Computed properties of BaSrHgAs2 (Cmc21)

BaSrHgAs2 was derived from BaSrZnP2 (Cmc21; itself a constructed crystal) by replacing Zn by Hg, then replacing P by As.

The geometry is from r2SCAN (our DFT code, 500 eV cutoff) under symmetry constraints. Single-point runs followed with the hybrid HSE06 (VASP). Values from PBEsol (our DFT code) and the hybrid r2SCAN0+SOC (our DFT code) follow a separate relaxation.

Computing times, on virtual CPUs of a shared AMD EPYC server
Method | k-points | One run
r2SCAN (our DFT code) | 6×4×6 | 2.4 min on 1 CPU
PBEsol (our DFT code) | 6×4×6 | 85 s on 1 CPU
MS-B86bl (VASP) | 6×4×6 | not given
r2SCAN+D3(BJ) (VASP) | 6×4×6 | not given
HSE06 (VASP) | 4×2×4 | not given
r2SCAN0+SOC (our DFT code) | 4×2×4 | 4.3 min on 16 CPUs
One run is the wall time to compute the 10-atom cell from scratch, at fixed geometry with those k-points, plus any analysis of its bands, orbitals and charges, which differs between methods. Semilocal runs correct the energies, forces and stresses of HSE06 (VASP) and r2SCAN0+SOC (our DFT code) for a coarse k-mesh, and a single run's time leaves them out.

r2SCAN0 is a global hybrid on r2SCAN. r2SCAN0 typically makes a semiconductor's gap 0.7 eV too wide. The HSE06 k-mesh is coarse, which can put its gap about 0.05 eV off.

The crystal is orthorhombic, Cmc21 (No. 36), with a = 4.544 Å, b = 17.653 Å, c = 7.608 Å. Its sites are As 4a (0, 0.1689, 0.425), 4a (0, 0.4391, 0.454); Hg 4a (0, 0.5951, 0.324); Sr 4a (0, 0.0286, 0.664); Ba 4a (0, 0.2022, 0.998). Ba has 5 As at 3.26 to 3.39 Å.

Property | Method and value
Band gap (eV) | r2SCAN gives 0.42, HSE06 gives 0.69, PBEsol gives 0.15, r2SCAN0+SOC gives 1.38
Formation energy (eV/atom) | r2SCAN gives −1.103, PBEsol gives −0.952
Volume per atom (Å³) | r2SCAN gives 30.52, PBEsol gives 29.30, r2SCAN0+SOC gives 30.08
Bulk modulus (GPa) | PBEsol gives 42
Harmonic-mean electron mass (m_e) | r2SCAN gives 0.122, HSE06 gives 0.122
Harmonic-mean hole mass (m_e) | r2SCAN gives 0.21, HSE06 gives 0.23
Shear modulus (GPa) | PBEsol gives 25
Debye temperature from elasticity (K) | PBEsol gives 208
Highest TO phonon at Γ (cm⁻¹) | r2SCAN gives 167, PBEsol gives 169

In r2SCAN the gap is direct; the valence edge is mainly As p.

At 0 K, r2SCAN finds no imaginary vibration at the zone centre.